Relaxed structures: amorphous SiO2/HfO2 with an oxide layer of 75% V and 25% Ga

Each slab has the added oxide between SiO2 below and HfO2 above. Learned potentials melted, quenched and relaxed it. DFT then relaxed only its middle, for up to 12 steps.

A slab (Ga2Hf24O114Si24V6), relaxed in r2SCAN:
170
Lattice="10.5 0 0 0 10.5 0 0 0 30" pbc="T T F"
O 4.412 6.795 5.406
O 7.144 5.593 5.507
O 6.762 8.245 5.545
O 9.366 8.758 5.554
O 7.743 0.365 5.74
O 1.712 7.989 5.736
O 1.966 5.513 5.942
Si 6.051 6.814 5.921
O 9.973 4.476 5.988
Si 2.872 6.86 6.126
Si 7.913 9.271 6.134
O 7.751 3.126 6.285
Si 8.308 4.665 6.311
O 5.55 1.588 6.415
Si 0.274 8.526 6.374
Si 7.18 1.645 6.615
Si 0.908 4.649 6.848
O 0.64 10.018 6.865
O 3.124 0.401 6.966
O 1.903 3.441 7.371
Si 4.538 0.977 7.533
O 5.881 6.712 7.533
O 10.245 7.582 7.574
O 8.402 5.485 7.708
O 3.268 7.054 7.704
Si 1.796 0.036 7.836
O 7.734 9.245 7.783
O 4.245 4.676 7.908
O 7.498 1.3 8.193
O 0.429 5.288 8.28
Si 4.544 6.226 8.291
Si 3.195 3.532 8.383
Si 9.655 6.299 8.359
O 5.365 10.351 8.384
O 4.045 2.17 8.491
O 1.057 1.199 8.731
Si 6.973 10.341 8.742
O 2.264 9.379 8.882
O 9.226 6.749 9.808
O 4.552 6.612 9.852
O 2.951 3.822 9.975
O 9.786 10.485 10.239
Si 0.569 0.994 10.272
O 7.225 10.143 10.307
Si 2.192 9.211 10.478
O 6.84 6.387 10.88
O 1.746 0.169 11.033
O 0.371 2.381 11.071
Si 8.356 6.856 11.146
O 1.213 8.051 11.102
O 3.648 8.948 11.127
Si 8.582 9.966 11.201
Si 5.285 6.322 11.262
Si 3.613 3.704 11.461
O 8.549 8.398 11.639
O 4.48 2.368 11.795
O 4.598 4.961 11.783
O 8.888 5.779 12.185
O 2.34 3.662 12.448
O 8.677 0.452 12.48
Si 0.945 2.856 12.539
O 5.168 7.453 12.482
Si 1.056 7.981 12.741
O 4.859 10.44 12.703
V 4.156 8.826 12.819
Si 5.002 1.534 13.088
O 10.43 3.923 13.188
O 0.275 9.347 13.153
O 6.619 1.698 13.26
O 2.601 8.105 13.269
O 1.159 1.478 13.38
Si 9.835 5.413 13.426
O 0.453 6.626 13.376
O 6.761 4.295 13.679
V 8.039 1.039 14.049
Si 0.541 0.158 14.098
O 4.347 1.93 14.501
O 4.204 9.251 14.738
O 8.963 5.336 14.783
O 7.376 10.15 14.784
O 9.728 0.654 14.86
O 8.224 2.503 15.118
V 7.354 4.51 15.118
O 1.563 10 15.178
O 6.368 5.852 15.716
V 3.049 9.577 15.939
O 0.46 2.736 16.089
O 6.238 3.501 16.427
Hf 4.731 2.223 16.465
O 5.786 0.338 16.631
V 9.533 2.38 16.64
V 7.181 9.928 16.592
O 2.89 8.165 16.83
O 7.538 8.226 16.828
O 3.257 0.554 16.87
O 8.448 0.464 17.095
O 3.814 4.054 17.088
Ga 5.299 5.254 17.053
O 8.882 3.92 17.155
O 9.942 1.887 18.413
O 4.553 6.391 18.351
O 4.741 1.923 18.511
O 6.905 5.769 18.595
Hf 7.989 7.686 18.736
O 2.117 2.481 18.85
Ga 2.995 4.142 18.783
O 1.995 5.769 18.822
O 4.278 9.377 18.8
O 1.777 9.498 18.805
O 6.934 9.608 18.763
Hf 3.031 7.712 18.901
Hf 3.164 0.628 19.032
O 7.363 2.421 19.043
Hf 8.247 4.289 19.042
Hf 8.378 0.604 19.229
O 9.402 6.269 19.197
O 9.381 9.08 19.244
O 4.47 4.16 19.993
Hf 0.573 2.378 20.198
Hf 5.695 2.393 20.239
O 9.814 4 20.233
Hf 5.524 5.933 20.216
Hf 0.568 5.73 20.255
Hf 5.567 9.429 20.31
Hf 0.503 9.527 20.299
O 4.47 0.682 20.629
O 9.804 0.731 20.625
O 1.449 7.634 20.623
O 4.314 7.586 20.567
O 6.953 7.64 20.565
O 1.806 0.668 20.718
O 6.926 4.262 20.747
O 6.987 0.611 20.789
O 1.734 4.11 20.794
O 0.563 2.399 22.386
O 5.809 2.4 22.41
O 0.562 5.898 22.386
O 5.808 5.9 22.409
O 0.561 9.398 22.386
O 5.808 9.399 22.41
O 3.091 2.392 22.596
O 8.336 2.402 22.594
O 3.09 5.894 22.593
O 8.335 5.899 22.595
O 3.091 9.395 22.596
O 8.333 9.4 22.596
Hf 1.976 0.644 22.874
Hf 7.221 0.65 22.891
Hf 1.976 4.144 22.871
Hf 7.221 4.149 22.892
Hf 1.976 7.645 22.872
Hf 7.221 7.648 22.892
Hf 4.556 2.393 23.993
Hf 9.813 2.399 23.974
Hf 4.555 5.894 23.991
Hf 9.813 5.897 23.974
Hf 4.556 9.393 23.993
Hf 9.812 9.398 23.974
O 0.604 0.648 24.342
O 0.607 4.145 24.342
O 0.605 7.649 24.341
O 3.408 0.643 24.414
O 5.851 0.647 24.366
O 8.665 0.651 24.409
O 3.408 4.144 24.409
O 5.852 4.147 24.367
O 8.667 4.15 24.41
O 3.408 7.643 24.41
O 5.852 7.645 24.366
O 8.666 7.648 24.408

A slab (Ga2Hf24O114Si24V6), relaxed in r2SCAN:
170
Lattice="10.5 0 0 0 10.5 0 0 0 30" pbc="T T F"
O 4.008 6.889 5.449
O 0.987 2.714 5.587
O 1.86 5.415 5.575
O 1.375 8.033 5.633
O 0.278 0.039 5.779
O 5.607 4.732 5.819
O 6.736 7.254 5.834
Si 2.464 6.873 6.045
O 9.162 8.438 5.987
Si 5.41 6.345 6.143
O 5.872 1.86 6.17
Si 0.933 4.253 6.208
O 9.908 4.815 6.314
Si 0.179 8.973 6.286
Si 1.073 1.298 6.438
O 6.916 9.828 6.432
Si 6.163 3.413 6.636
Si 7.649 8.38 6.624
O 2.594 0.757 6.66
O 7.766 3.491 6.655
Si 6.219 0.589 7.167
Si 8.824 4.387 7.454
O 1.383 4.031 7.738
O 5.21 6.527 7.742
O 2.664 7.051 7.665
O 4.829 0.07 7.863
O 0.377 8.959 7.884
O 0.527 1.597 7.968
Si 3.307 0.58 8.115
O 5.564 3.476 8.137
O 8.032 5.595 8.134
O 7.77 8.082 8.235
O 7.292 1.156 8.279
Si 3.836 6.4 8.592
O 3.392 2.081 8.737
Si 0.557 3.048 8.717
O 9.531 3.603 8.695
O 3.46 4.846 8.715
Si 4.21 3.451 9.001
O 2.446 10.055 9.077
Si 7.974 6.817 9.198
Si 1.085 9.256 9.28
Si 6.897 0.305 9.789
O 5.933 9.461 9.781
O 4.186 7.302 9.914
O 9.346 6.84 10.067
O 1.243 7.899 10.142
O 0.191 10.292 10.071
O 1.08 2.956 10.229
O 6.745 6.894 10.229
Si 5.573 8.016 10.486
O 4.458 3.679 10.58
O 8.164 10.127 10.57
O 6.176 1.444 10.697
O 0.914 5.397 10.886
Si 0.245 6.854 10.851
Si 9.593 0.159 11.117
O 9.332 1.746 11.147
Si 0.968 3.92 11.53
Si 3.973 3.837 12.101
O 5.469 8.274 12.074
Si 6.147 1.919 12.271
O 2.367 3.723 12.324
O 7.397 3.01 12.416
O 0.054 7.225 12.421
Si 8.95 2.532 12.508
O 10.159 3.661 12.5
O 10.145 10.158 12.556
O 4.796 2.656 12.806
O 4.483 5.234 12.812
O 6.199 0.64 13.197
Ga 6.372 9.37 13.154
O 8.1 9.241 13.63
O 8.899 1.489 13.751
Si 9.19 10.386 13.886
V 0.328 7.199 14.101
V 4.897 5.619 14.474
O 1.294 5.879 14.629
O 1.178 8.578 14.575
O 6.547 5.789 14.845
O 3.992 6.94 15.037
O 9.392 7.162 14.97
O 5.936 8.812 14.953
O 9.774 10.177 15.389
O 4.123 4.54 15.495
O 10.154 2.518 15.731
Ga 7.979 6.328 15.815
Hf 2.623 5.882 16.186
O 8.986 4.872 16.281
Hf 0.677 9.358 16.4
O 4.271 9.797 16.424
V 6.049 9.093 16.555
V 10.231 3.741 16.679
O 6.863 0.026 16.829
O 1.869 0.431 16.752
O 1.514 4.234 16.818
O 1.757 7.597 16.871
O 7.184 7.605 16.962
V 3.346 0.097 17.542
O 10.211 3.189 18.362
O 3.024 5.803 18.354
O 0.16 8.959 18.389
O 4.34 1.246 18.469
O 6.864 2.754 18.535
O 5.528 8.928 18.524
O 2.898 9.373 18.668
O 5.797 5.624 18.779
O 8.142 5.618 18.791
O 0.475 5.846 18.806
Hf 6.894 0.55 18.896
Hf 1.696 4.144 18.919
Hf 1.686 7.513 18.953
Hf 7.044 7.418 19.091
O 7.918 9.308 19.103
O 1.817 2.161 19.443
V 7.045 4.173 19.396
O 8.655 1.031 19.649
Hf 10.206 2.135 20.186
Hf 4.37 5.728 20.156
Hf 9.592 5.695 20.248
Hf 9.66 9.268 20.169
O 3.275 4.043 20.257
O 3.223 7.453 20.325
Hf 4.35 9.195 20.272
Hf 3.655 1.931 20.355
O 8.446 3.856 20.42
O 8.54 7.424 20.488
O 5.8 0.397 20.574
O 0.378 0.346 20.742
O 0.529 4.069 20.704
O 5.838 4.058 20.691
O 5.74 7.478 20.696
O 0.52 7.608 20.657
O 3.165 0.195 20.872
O 4.61 2.196 22.347
O 9.86 2.2 22.336
O 4.61 5.696 22.348
O 9.864 5.702 22.333
O 4.606 9.204 22.348
O 9.86 9.21 22.333
O 1.892 2.201 22.539
O 7.138 2.198 22.541
O 1.892 5.698 22.535
O 7.138 5.701 22.534
O 1.889 9.202 22.54
O 7.136 9.201 22.535
Hf 6.021 0.45 22.831
Hf 0.775 0.453 22.821
Hf 0.777 3.949 22.818
Hf 6.024 3.949 22.828
Hf 0.779 7.45 22.817
Hf 6.023 7.45 22.828
Hf 3.361 2.197 23.933
Hf 8.615 2.199 23.924
Hf 3.36 5.695 23.931
Hf 8.614 5.701 23.918
Hf 3.359 9.199 23.934
Hf 8.613 9.201 23.92
O 4.657 0.448 24.309
O 9.909 0.453 24.296
O 4.658 3.945 24.304
O 7.468 3.953 24.349
O 9.908 3.951 24.289
O 2.216 7.447 24.349
O 4.658 7.448 24.304
O 7.469 7.452 24.348
O 9.911 7.453 24.286
O 7.467 0.448 24.353
O 2.214 0.451 24.355
O 2.213 3.95 24.355

A slab (Ga2Hf24O114Si24V6), relaxed in r2SCAN:
170
Lattice="10.5 0 0 0 10.5 0 0 0 30" pbc="T T F"
O 7.545 0.778 5.357
O 10.329 0.141 5.473
O 1.851 8.677 5.585
O 4.796 1.503 5.701
O 2.401 5.958 5.803
O 2.276 0.732 5.851
O 6.737 3.185 5.869
Si 8.825 0.057 6.085
Si 6.364 1.635 6.114
O 4.416 7.71 6.086
O 8.548 8.969 6.08
Si 2.773 7.508 6.238
Si 1.202 10.078 6.178
O 6.147 5.694 6.281
O 2.776 3.269 6.361
Si 3.366 1.736 6.468
O 0.393 4.509 6.817
Si 2.027 4.667 6.771
Si 6.69 4.343 6.981
O 9.346 6.672 7.022
Si 5.548 6.995 7.042
Si 8.456 7.984 7.346
O 8.212 4.478 7.524
O 8.913 0.657 7.618
Si 9.656 5.201 7.633
O 6.854 7.806 7.554
O 6.475 1.238 7.696
O 2.497 7.604 7.838
O 0.888 9.844 7.769
O 3.584 1.217 7.983
O 5.593 3.934 8.124
O 2.55 5.073 8.259
O 4.798 6.534 8.403
Si 7.773 1.135 8.68
Si 3.217 6.475 8.749
O 9.142 8.653 8.651
Si 0.05 9.358 9.071
O 10.115 5.268 9.18
O 8.239 2.534 9.357
Si 3.93 1.062 9.53
Si 5.301 3.684 9.7
O 5.137 2.078 9.929
O 7.414 0.202 9.957
O 0.845 8.277 9.996
O 10.274 0.081 10.118
O 4.382 10.094 10.096
O 2.563 1.439 10.323
O 3.925 4.241 10.323
O 3.069 6.823 10.281
O 6.605 4.306 10.453
Si 7.858 3.312 10.745
Si 10.359 5.042 10.76
O 1.357 4.492 11.062
O 9.187 4.045 11.29
Si 7.319 0.624 11.541
O 10.2 6.457 11.524
Si 0.57 7.812 11.539
Si 2.887 4.278 11.585
Si 4.587 9.812 11.704
Si 10.208 0.038 11.755
O 7.207 2.23 11.755
Si 2.42 1.391 11.944
Si 3.317 7.058 11.851
O 4.437 8.222 12.057
O 6.067 10.308 12.167
O 8.733 0.38 12.276
O 0.886 1.013 12.32
O 10.355 9.026 12.295
O 2.865 2.887 12.441
O 1.923 7.633 12.404
O 3.457 0.232 12.46
O 3.47 5.548 12.454
O 7.937 8.514 14.207
O 0.272 6.116 14.837
O 3.978 9.357 15.115
O 2.047 0.63 15.177
O 2.906 6.131 15.361
O 7.041 6.349 15.54
O 5.899 1.022 15.579
V 7.777 7.954 15.663
V 1.36 6.686 15.829
O 1.323 8.567 15.999
V 5.249 10.038 16.036
V 2.489 9.992 16.146
O 6.903 3.711 16.305
O 3.99 3.188 16.38
O 9.445 0.136 16.484
O 6.497 8.913 16.492
O 9.314 8.035 16.557
Ga 5.599 2.456 16.784
V 6.93 5.248 16.943
Hf 3.395 4.892 16.959
V 10.235 9.47 17.173
O 4.15 10.491 17.277
O 1.439 5.731 17.352
O 5.157 5.729 17.383
O 8.453 5.559 17.526
O 1.397 10.388 17.588
O 5.934 2.075 18.532
O 9.759 9.53 18.899
O 3.222 4.524 19.004
O 6.706 4.643 19.123
O 3.116 1.831 19.2
O 3.242 7.011 19.209
O 10.218 7.009 19.231
O 6.763 7.161 19.203
O 10.106 1.48 19.345
O 6.797 10.164 19.33
O 10.224 4.494 19.413
Hf 4.841 0.625 19.51
Hf 1.41 5.88 19.53
Hf 5.039 6.014 19.545
O 3.183 9.837 19.452
Hf 1.51 0.673 19.565
Hf 8.515 5.874 19.601
Ga 8.495 0.48 19.67
O 8.136 2.064 20.638
Hf 6.564 3.274 20.632
Hf 10.029 3.058 20.722
Hf 3.156 3.262 20.693
Hf 10.174 8.421 20.747
Hf 6.752 8.58 20.709
Hf 3.23 8.395 20.771
O 4.941 2.077 20.959
O 1.399 2.188 20.974
O 8.456 7.334 21.048
O 1.449 7.364 20.98
O 5.019 7.391 21.014
O 4.907 4.654 21.107
O 1.239 9.901 21.125
O 8.35 4.544 21.184
O 1.655 4.705 21.172
O 5.008 9.866 21.187
O 8.556 9.855 21.193
O 3.188 3.465 22.843
O 6.691 3.467 22.841
O 10.187 3.465 22.846
O 3.189 8.715 22.838
O 6.699 8.717 22.838
O 10.18 8.716 22.838
O 3.188 0.74 23.034
O 6.69 0.743 23.029
O 10.187 0.744 23.032
O 3.187 5.99 23.035
O 6.688 5.993 23.03
O 10.186 5.991 23.034
Hf 1.435 4.876 23.328
Hf 4.938 4.877 23.325
Hf 8.436 4.874 23.326
Hf 1.435 10.129 23.321
Hf 4.941 10.128 23.32
Hf 8.438 10.124 23.323
Hf 3.189 2.212 24.425
Hf 6.69 2.21 24.423
Hf 10.187 2.21 24.427
Hf 3.188 7.463 24.422
Hf 6.69 7.463 24.421
Hf 10.185 7.463 24.422
O 1.437 1.064 24.849
O 4.939 1.063 24.848
O 1.438 3.505 24.801
O 4.94 3.505 24.796
O 8.434 3.502 24.799
O 1.436 6.316 24.85
O 4.938 6.315 24.848
O 1.434 8.756 24.789
O 4.94 8.755 24.79
O 8.438 8.754 24.801
O 8.438 1.059 24.851
O 8.435 6.311 24.85

A slab (Ga2Hf24O114Si24V6), relaxed in r2SCAN:
170
Lattice="10.5 0 0 0 10.5 0 0 0 30" pbc="T T F"
O 3.939 5.173 5.514
O 6.318 6.711 5.491
O 1.421 1.264 5.745
O 8.316 8.392 5.67
O 9.181 1.003 5.811
O 1.202 4.577 5.809
O 3.978 0.631 5.946
O 0.269 9.429 5.946
O 8.992 4.563 6.008
O 10.44 6.802 6.017
O 5.67 9.144 5.978
O 6.534 1.057 6.17
Si 5.37 5.598 6.183
Si 0.126 0.5 6.329
O 6.305 4.277 6.339
Si 6.825 8.054 6.252
Si 2.709 4.539 6.402
Si 9.786 8.22 6.376
Si 10.389 5.257 6.49
Si 5.329 0.082 6.62
Si 2.78 1.459 6.614
O 3.137 3.019 6.699
Si 7.97 1.132 6.893
Si 7.769 4.099 6.997
O 8.038 2.604 7.528
O 4.993 6.322 7.583
O 2.613 5.385 7.786
O 0.086 0.824 7.941
O 7.034 8.044 7.881
O 9.595 8.329 7.991
O 8.042 10.459 8.004
O 2.591 0.856 8.115
O 10.423 5.112 8.125
O 5.168 0.045 8.243
O 7.86 4.992 8.347
Si 3.793 6.082 8.627
Si 8.206 8.943 8.57
Si 1.27 0.757 9.042
Si 9.235 4.966 9.217
O 3.104 7.309 9.406
O 4.501 5.028 9.595
Si 5.137 10.241 9.841
O 1.182 9.928 9.893
O 1.318 2.1 10.02
O 9.242 3.68 10.226
O 9.094 6.173 10.248
O 8.385 8.685 10.18
O 6.641 0.093 10.36
O 4.963 8.684 10.392
O 4.04 0.641 10.582
Si 3.704 7.776 10.851
Si 9.213 7.552 11.017
O 0.299 7.853 11.077
Si 4.343 4.884 11.171
O 3.41 3.57 11.333
Si 1.188 9.155 11.288
Si 1.965 2.741 11.391
O 7.357 2.25 11.482
Si 8.641 3.211 11.642
O 3.887 6.386 11.698
O 2.681 8.714 11.705
Si 6.934 0.72 11.81
O 5.8 4.643 11.779
O 1.031 3.861 12.111
O 9.731 2.151 12.318
Ga 3.986 0.979 12.402
O 2.255 1.512 12.397
O 0.478 10.051 12.45
O 8.242 0.048 12.609
O 8.788 7.386 12.597
O 8.182 4.357 12.724
O 5.702 0.535 12.794
V 9.792 0.629 13.087
Si 6.613 4.646 13.161
O 0.727 6.195 13.522
Ga 1.522 4.508 13.721
O 6.027 3.38 14.015
O 6.335 6.01 13.97
V 9.858 7.025 14.007
O 3.285 4.22 14.226
O 3.97 1.575 14.306
O 10.421 8.452 14.645
O 9.915 0.929 14.725
V 4.454 3.067 14.773
O 0.714 4.166 15.365
Si 6.003 6.463 15.528
O 9.354 6.358 15.56
O 6.632 7.943 15.743
O 4.444 6.414 15.987
O 4.878 2.95 16.428
O 6.776 5.286 16.377
Hf 9.104 1.172 16.616
O 8.411 3.146 16.636
O 7.143 0.914 16.832
V 1.218 4.874 16.843
O 1.501 6.561 16.757
Hf 10.212 8.087 16.753
O 8.866 9.564 16.752
O 1.288 9.481 16.903
O 2.684 4.165 17.202
Hf 6.826 9.223 17.258
Hf 8.49 5.229 17.356
Hf 6.574 2.868 17.464
O 5.08 10.186 17.782
Hf 3.825 6.47 17.881
O 10.416 4.66 18.047
O 8.771 7.129 17.992
O 5.492 7.609 18.186
O 10.05 1.352 18.252
O 4.879 4.839 18.531
V 1.698 9.228 18.546
O 3.556 1.622 18.663
O 3.022 8.188 18.718
O 7.432 4.325 18.815
O 0.24 8.291 18.818
V 4.86 0.68 19.123
O 6.19 1.764 19.104
Hf 3.287 3.574 19.247
O 7.342 9.166 19.225
O 2.256 5.384 19.404
O 1.714 0.03 19.596
O 1.601 2.906 20.046
Hf 8.994 8.125 19.988
Hf 0.154 1.332 20.145
Hf 5.722 8.195 20.14
Hf 0.489 4.726 20.201
Hf 6.062 5.047 20.243
O 7.237 6.821 20.376
O 4.732 10.038 20.49
O 9.719 3.123 20.64
O 4.654 3.441 20.648
O 9.883 6.408 20.614
O 4.662 6.523 20.584
O 9.632 10.038 20.624
O 0.585 1.314 22.29
O 5.836 1.315 22.292
O 0.586 4.823 22.287
O 5.836 4.819 22.291
O 0.587 8.321 22.289
O 5.836 8.32 22.291
O 3.308 1.324 22.485
O 8.558 1.325 22.485
O 3.309 4.823 22.486
O 8.557 4.824 22.484
O 3.308 8.323 22.484
O 8.56 8.322 22.485
Hf 4.423 3.074 22.778
Hf 9.671 3.075 22.774
Hf 4.423 6.574 22.775
Hf 9.674 6.573 22.772
Hf 4.424 10.073 22.774
Hf 9.674 10.073 22.772
Hf 1.838 1.32 23.874
Hf 7.088 1.321 23.876
Hf 1.837 4.822 23.873
Hf 7.088 4.822 23.876
Hf 1.838 8.322 23.874
Hf 7.09 8.322 23.875
O 0.545 3.075 24.243
O 5.795 3.072 24.249
O 0.544 6.575 24.246
O 5.795 6.576 24.247
O 0.544 10.073 24.246
O 5.796 10.074 24.247
O 2.986 3.072 24.302
O 8.236 3.074 24.301
O 2.986 6.572 24.299
O 8.237 6.571 24.3
O 2.985 10.072 24.298
O 8.236 10.072 24.298

A slab (Ga2Hf24O114Si24V6), relaxed in r2SCAN:
170
Lattice="10.5 0 0 0 10.5 0 0 0 30" pbc="T T F"
O 1.486 5.811 5.314
O 1.448 0.438 5.608
O 2.027 2.975 5.57
O 0.643 8.482 5.671
O 9.312 0.175 5.989
O 3.98 1.221 5.985
Si 1.259 4.335 6.027
O 10.128 4.132 6.067
O 6.756 0.891 6.151
Si 1.515 7.2 6.223
O 5.111 9.277 6.232
Si 0.287 9.986 6.23
Si 2.407 1.551 6.304
O 3.102 7.544 6.437
Si 5.26 0.381 6.556
Si 8.188 0.898 6.963
Si 4.492 8.036 7.115
O 7.865 5.227 7.244
O 8.543 2.497 7.29
Si 9.067 4.085 7.322
O 5.612 6.841 7.311
O 1.867 4.511 7.531
O 0.76 6.857 7.629
O 2.063 1.444 7.934
O 0.387 9.993 7.853
Si 6.961 6.324 8.109
O 5.217 0.581 8.157
O 8.077 10.421 8.308
Si 0.943 5.465 8.45
O 7.754 7.709 8.542
O 10.018 4.666 8.573
O 4.125 8.691 8.572
Si 0.948 0.635 8.854
Si 7.744 9.172 9.256
Si 4.861 9.972 9.265
O 10.257 1.57 9.464
O 6.777 5.48 9.505
O 1.674 5.769 9.828
O 6.266 9.404 9.871
O 8.205 3.206 10.098
O 1.61 10.336 10.073
O 8.876 9.279 10.408
O 4.119 0.07 10.558
Si 9.432 2.282 10.697
Si 7.4 4.521 10.67
Si 2.666 0.279 11.198
Si 1.769 5.794 11.425
O 0.073 3.069 11.545
O 2.424 1.799 11.618
O 6.124 4.203 11.627
O 8.55 5.145 11.612
O 8.689 1.27 11.735
O 2.94 6.882 11.842
O 2.245 4.382 11.986
O 0.374 6.327 12.005
Si 8.896 9.084 11.999
Si 1.517 2.971 12.307
O 8.532 7.555 12.253
Si 9.342 6.197 12.52
O 2.426 9.771 12.466
O 10.309 9.479 12.666
O 7.628 9.769 12.793
Si 6.104 4.02 13.245
O 4.773 8.563 13.206
V 3.322 7.707 13.321
V 7.836 1.163 13.357
O 7.093 2.729 13.476
Si 1.155 9.632 13.537
O 1.418 2.726 13.861
O 6.758 5.353 13.941
O 4.704 3.796 13.956
Ga 6.39 9.027 13.98
O 9.374 6.049 14.101
O 1.693 8.165 14.115
O 8.979 1.115 14.407
O 6.285 0.323 14.493
O 3.441 6.632 14.574
O 1.199 0.143 14.707
O 9.241 3.649 14.963
O 1.068 5.338 15.108
O 6.713 7.73 15.146
Si 6.746 6.14 15.352
Hf 1.981 1.879 15.557
V 9.607 5.022 15.592
V 1.637 6.775 15.612
O 3.785 0.7 15.762
Ga 4.604 3.985 15.807
V 5.437 0.873 16.007
O 0.032 7.528 16.041
O 5.754 2.483 16.224
O 3.005 3.401 16.218
O 5.554 5.541 16.341
O 7.999 5.771 16.378
O 0.54 1.944 16.846
O 8.808 9.719 16.757
O 2.232 6.604 17.14
O 10.291 4.506 17.17
V 10.072 8.767 17.224
O 8.447 2.603 17.332
O 6.102 10.426 17.289
Si 10.015 2.915 17.575
O 1.005 9.556 17.6
Hf 6.757 5.681 18.339
O 5.899 3.914 18.55
O 6.5 7.682 18.574
Hf 7.344 9.5 18.558
O 9.244 8.167 18.686
O 3.718 0.579 18.867
O 3.33 4.567 19.004
O 3.711 7.918 18.969
Hf 7.541 2.701 19.115
O 8.232 0.721 19.221
O 10.218 2.799 19.22
O 8.273 4.647 19.166
Hf 2.383 9.689 19.243
Hf 2.432 6.269 19.295
O 0.618 5.688 19.969
O 1.342 8.042 20.004
O 1.025 0.332 20.09
O 5.872 5.912 20.202
O 6.056 9.666 20.17
Hf 4.659 4.133 20.348
O 5.996 2.319 20.383
Hf 5.037 7.822 20.418
Hf 9.769 0.868 20.548
Hf 9.748 4.442 20.538
Hf 4.675 0.833 20.556
Hf 10.021 7.728 20.589
O 3.504 6.185 21.03
O 9.04 9.492 21.012
O 3.548 9.552 21.042
O 3.546 2.539 21.072
O 8.681 2.645 21.064
O 8.812 6.178 21.092
O 4.737 0.833 22.683
O 9.983 0.842 22.671
O 4.74 4.335 22.681
O 9.985 4.339 22.675
O 4.741 7.827 22.686
O 9.988 7.836 22.676
O 2.21 0.828 22.867
O 7.456 0.843 22.875
O 2.21 4.327 22.869
O 7.458 4.344 22.88
O 2.214 7.826 22.874
O 7.459 7.839 22.878
Hf 3.326 2.579 23.16
Hf 8.572 2.592 23.16
Hf 3.328 6.076 23.164
Hf 8.574 6.091 23.164
Hf 3.326 9.579 23.166
Hf 8.571 9.591 23.158
Hf 0.736 0.83 24.255
Hf 5.988 0.837 24.269
Hf 0.738 4.328 24.258
Hf 5.987 4.338 24.271
Hf 0.739 7.828 24.26
Hf 5.989 7.835 24.273
O 4.694 2.587 24.638
O 9.944 2.587 24.631
O 4.69 6.079 24.646
O 9.942 6.086 24.637
O 4.69 9.585 24.644
O 9.941 9.591 24.629
O 1.886 2.576 24.682
O 7.136 2.589 24.691
O 1.883 6.075 24.683
O 7.136 6.091 24.697
O 1.881 9.578 24.683
O 7.133 9.589 24.688
